Relaxed surfaces of Mg5Te4Se (P3m1)

Miller indices refer to the conventional cell with roughly a = 4.5 Å, c = 36.9 Å. A slab's termination, or an adsorbate's site, needn't be the most stable one. Unless it was free, the lattice is the bulk crystal's, which may come from another functional.

A (10-10) slab (30 Mg, 6 Se and 24 Te atoms), relaxed in r2SCAN+rVV10 with the first 20 atoms held:
60
Lattice="4.4902 0 0 0 36.4915 0 0 0 23.3935" pbc="T T F"
Te 2.245 4.154 11.049
Mg 2.245 6.948 11.049
Te 2.245 11.126 11.049
Mg 2.245 13.919 11.049
Te 2.245 18.641 11.049
Mg 2.245 21.434 11.049
Te 2.245 26.157 11.049
Mg 2.245 28.951 11.049
Te 2.245 33.672 11.049
Mg 2.245 36.467 11.049
Se 0 0.616 12.345
Mg 0 3.179 12.345
Se 0 7.587 12.345
Mg 0 10.15 12.345
Te 0 14.883 12.345
Mg 0 17.676 12.345
Te 0 22.399 12.345
Mg 0 25.193 12.345
Te 0 29.916 12.345
Mg 0 32.709 12.345
Te 0 4.006 6.927
Te 0 10.882 6.9
Te 0 18.415 6.912
Te 0 25.948 6.911
Te 0 33.548 6.937
Mg 0 13.419 7.712
Mg 0 20.954 7.716
Mg 0 28.487 7.714
Mg 0 6.477 7.923
Mg 0 36.019 7.93
Mg 2.245 3.268 8.358
Mg 2.245 10.214 8.361
Te 2.245 14.839 8.403
Mg 2.245 17.729 8.355
Te 2.245 22.371 8.408
Mg 2.245 25.257 8.352
Te 2.245 29.905 8.407
Mg 2.245 32.792 8.35
Se 2.245 0.646 8.57
Se 2.245 7.592 8.569
Mg 0 6.952 14.882
Te 0 11.246 14.942
Mg 0 36.337 14.854
Te 0 4.124 14.987
Te 0 18.646 14.972
Mg 0 21.519 15.045
Te 0 26.096 14.985
Mg 0 28.967 15.031
Te 0 33.496 15.014
Mg 0 14.099 15.066
Mg 2.245 2.744 15.628
Mg 2.245 9.888 15.654
Mg 2.245 17.275 15.723
Mg 2.245 24.701 15.695
Mg 2.245 32.097 15.681
Se 2.245 0.345 15.999
Se 2.245 7.486 16.014
Te 2.245 14.744 16.53
Te 2.245 22.169 16.507
Te 2.245 29.576 16.51

A (11-20) slab (50 Mg, 10 Se and 40 Te atoms), relaxed in r2SCAN+rVV10:
100
Lattice="7.7773 0 0 0 36.4915 0 0 0 23.3005" pbc="T T F"
Te 7.603 11.168 6.902
Te 2.77 14.904 6.883
Te 7.607 18.644 6.87
Te 2.783 22.366 6.87
Te 7.611 26.094 6.869
Te 2.768 29.852 6.88
Te 7.605 33.601 6.929
Te 7.595 4.149 6.959
Se 2.595 0.618 7.401
Se 2.589 7.642 7.408
Mg 0.435 13.724 7.585
Mg 2.16 17.456 7.572
Mg 0.447 21.189 7.567
Mg 2.166 24.912 7.567
Mg 0.447 28.642 7.566
Mg 2.163 32.403 7.592
Mg 2.171 3.041 7.689
Mg 2.167 10.065 7.669
Mg 0.359 6.629 7.919
Mg 0.378 36.071 7.903
Mg 6.523 3.24 9.338
Mg 6.512 10.344 9.308
Mg 3.9 14.153 9.285
Mg 6.498 17.865 9.273
Te 3.844 18.75 9.341
Mg 3.893 21.577 9.27
Te 6.543 22.474 9.342
Mg 6.495 25.3 9.265
Te 3.845 26.197 9.342
Mg 3.884 29.025 9.265
Mg 6.506 32.72 9.297
Te 3.923 4.238 9.425
Te 3.896 11.335 9.383
Te 6.548 15.04 9.351
Te 6.539 29.901 9.352
Te 3.872 33.626 9.38
Se 6.46 0.652 9.526
Mg 3.898 7.053 9.503
Se 6.462 7.753 9.524
Mg 3.89 36.453 9.483
Se 2.571 0.646 11.65
Mg 2.625 3.226 11.65
Te 0.022 4.241 11.65
Mg 0.016 7.081 11.65
Se 2.575 7.774 11.65
Mg 2.619 10.358 11.65
Te 7.764 11.296 11.65
Mg 0.022 14.109 11.65
Te 2.657 15.036 11.65
Mg 2.591 17.844 11.65
Te 7.725 18.752 11.65
Mg 0.019 21.562 11.65
Te 2.667 22.461 11.65
Mg 2.598 25.274 11.65
Te 7.725 26.162 11.65
Mg 0.011 28.968 11.65
Te 2.652 29.873 11.65
Mg 2.604 32.676 11.65
Te 7.759 33.635 11.65
Mg 0.008 36.461 11.65
Se 6.46 0.652 13.775
Mg 3.898 7.053 13.798
Se 6.462 7.753 13.776
Mg 3.89 36.453 13.817
Te 3.923 4.238 13.876
Te 3.896 11.335 13.918
Te 6.548 15.04 13.95
Te 6.539 29.901 13.949
Te 3.872 33.626 13.921
Mg 6.523 3.24 13.963
Mg 6.512 10.344 13.993
Mg 3.9 14.153 14.015
Mg 6.498 17.865 14.027
Te 3.844 18.75 13.96
Mg 3.893 21.577 14.03
Te 6.543 22.474 13.958
Mg 6.495 25.3 14.035
Te 3.845 26.197 13.959
Mg 3.884 29.025 14.036
Mg 6.506 32.72 14.004
Mg 0.359 6.629 15.381
Mg 0.378 36.071 15.397
Mg 2.171 3.041 15.612
Mg 2.167 10.065 15.632
Mg 0.435 13.724 15.715
Mg 2.16 17.456 15.729
Mg 0.447 21.189 15.734
Mg 2.166 24.912 15.734
Mg 0.447 28.642 15.734
Mg 2.163 32.403 15.708
Se 2.595 0.618 15.9
Se 2.589 7.642 15.893
Te 7.595 4.149 16.342
Te 7.603 11.168 16.399
Te 2.77 14.904 16.418
Te 7.607 18.644 16.43
Te 2.783 22.366 16.43
Te 7.611 26.094 16.431
Te 2.768 29.852 16.421
Te 7.605 33.601 16.372

A (11-21) slab (50 Mg, 10 Se and 40 Te atoms), relaxed in r2SCAN+rVV10 with the first 37 atoms held:
100
Lattice="7.7773 0 0 3.8887 36.5605 0 0 0 25.3528" pbc="T T F"
Mg 2.592 17.367 10.719
Te 7.777 18.33 10.778
Mg 7.777 21.118 10.949
Te 2.592 22.081 11.009
Mg 10.37 24.869 11.18
Te 7.777 25.832 11.239
Mg 7.777 28.62 11.411
Te 10.37 29.583 11.47
Mg 10.37 32.372 11.642
Te 7.777 33.333 11.701
Se 6.481 0.201 11.912
Mg 7.777 36.122 11.873
Mg 6.481 2.759 12.069
Te 3.889 3.732 12.129
Mg 3.889 6.521 12.301
Se 6.481 7.159 12.34
Mg 6.481 9.717 12.497
Te 3.889 10.692 12.557
Mg 3.889 13.479 12.729
Te 6.481 14.441 12.788
Mg 6.481 17.229 12.959
Te 3.889 18.192 13.019
Mg 3.889 20.98 13.19
Te 6.481 21.943 13.249
Mg 6.481 24.731 13.421
Te 3.889 25.694 13.48
Mg 3.889 28.483 13.652
Te 6.481 29.445 13.711
Mg 6.481 32.234 13.883
Te 3.889 33.195 13.942
Mg 3.889 35.985 14.113
Se 2.592 0.063 14.153
Mg 2.592 2.621 14.31
Te 7.777 3.594 14.37
Mg 7.777 6.383 14.542
Se 2.592 7.021 14.581
Mg 2.592 9.579 14.738
Te 7.569 33.59 6.941
Te 3.713 3.855 7.395
Mg 10.12 34.087 7.549
Se 6.337 0.174 7.763
Te 3.696 10.906 7.795
Mg 6.033 2.688 8.097
Se 6.464 7.363 8.051
Te 6.632 14.65 8.051
Mg 7.75 36.031 8.071
Te 3.707 18.355 8.372
Mg 4.253 6.314 8.517
Mg 6.044 9.776 8.478
Mg 4.289 13.436 8.638
Te 6.643 22.093 8.604
Te 3.741 25.874 8.847
Mg 6.064 17.172 8.941
Te 6.712 29.533 8.993
Mg 4.298 20.886 9.195
Mg 6.708 32.235 9.312
Mg 6.07 24.624 9.433
Te 4.063 33.321 9.442
Mg 4.361 28.379 9.699
Mg 2.589 3.009 9.775
Te 7.739 3.862 9.844
Se 2.46 0.44 9.888
Mg 3.92 36.075 9.863
Mg 7.765 6.694 10.123
Se 2.572 7.306 10.196
Mg 2.625 9.939 10.153
Te 7.768 10.864 10.302
Mg 7.736 13.704 10.391
Te 2.611 14.548 10.51
Te 7.773 10.617 14.779
Te 2.622 14.355 15.043
Mg 7.765 13.443 15.089
Mg 2.612 17.197 15.335
Te 7.734 18.069 15.299
Te 2.619 21.796 15.519
Mg 7.741 20.925 15.571
Te 7.728 25.528 15.745
Mg 10.013 31.823 15.726
Mg 8.195 35.416 15.666
Mg 10.376 24.652 15.79
Te 10.345 29.139 16
Mg 6.027 2.316 16.073
Mg 4.278 5.889 16.136
Mg 7.61 28.376 16.16
Se 10.394 36.467 16.233
Te 7.607 32.893 16.34
Mg 6.047 9.317 16.473
Se 6.503 6.883 16.66
Mg 4.271 12.947 16.743
Te 3.647 3.35 16.785
Mg 6.059 16.687 17.003
Te 3.665 10.335 17.2
Mg 4.296 20.451 17.249
Te 6.616 14.061 17.511
Mg 6.061 24.205 17.5
Te 3.729 17.826 17.767
Mg 4.384 27.878 17.793
Te 6.636 21.569 18.002
Te 3.682 25.256 18.226
Te 6.549 29.182 18.449

A (01-11) slab (30 Mg, 6 Se and 24 Te atoms), relaxed in r2SCAN+rVV10 with the first 24 atoms held:
60
Lattice="4.4902 0 0 -2.2451 36.6981 0 0 0 26.8109" pbc="T T F"
Mg 2.245 3.298 11.18
Te 2.245 26.422 11.323
Se 2.245 0.749 11.451
Mg 2.245 21.726 11.823
Mg 0 33.075 11.917
Te 2.245 18.948 12.119
Te 0 30.296 12.213
Mg 2.245 14.253 12.62
Mg 0 25.6 12.714
Te 2.245 11.476 12.916
Te 0 22.822 13.01
Mg 2.245 7.321 13.358
Mg 0 18.126 13.51
Te 2.245 4.542 13.654
Te 0 15.348 13.806
Mg 2.245 0.388 14.097
Mg 0 10.642 14.308
Te 0 34.306 14.393
Se 0 8.094 14.579
Mg 0 29.612 14.894
Mg 0 3.71 15.047
Te 0 26.834 15.19
Se 0 1.162 15.318
Mg 0 22.138 15.69
Te 0 25.662 7.216
Mg 0 28.305 7.799
Te 0 18.269 8.02
Te 2.245 29.802 8.22
Mg 0 20.906 8.536
Mg 2.245 25.276 8.72
Te 0 10.796 8.815
Te 2.245 22.347 9.114
Mg 0 13.425 9.33
Mg 2.245 17.798 9.521
Te 0 3.957 9.706
Te 2.245 14.886 9.9
Mg 0 6.549 10.286
Mg 2.245 10.309 10.328
Te 2.245 33.682 10.403
Se 2.245 7.716 10.842
Mg 2.245 29.254 10.892
Mg 2.245 36.241 10.949
Mg 2.245 32.97 15.389
Mg 2.245 25.453 15.97
Te 0 19.283 16.059
Te 2.245 30.47 16.302
Mg 0 14.819 16.576
Te 0 11.922 16.816
Mg 2.245 17.996 16.911
Mg 0 7.691 17.139
Te 2.245 23.004 17.054
Mg 2.245 10.628 17.613
Mg 0 0.249 17.668
Te 0 4.794 17.667
Te 2.245 15.553 17.989
Mg 2.245 3.425 18.212
Se 2.245 8.252 18.235
Te 2.245 34.166 18.332
Se 2.245 1.025 18.915
Mg 0 35.21 19.268
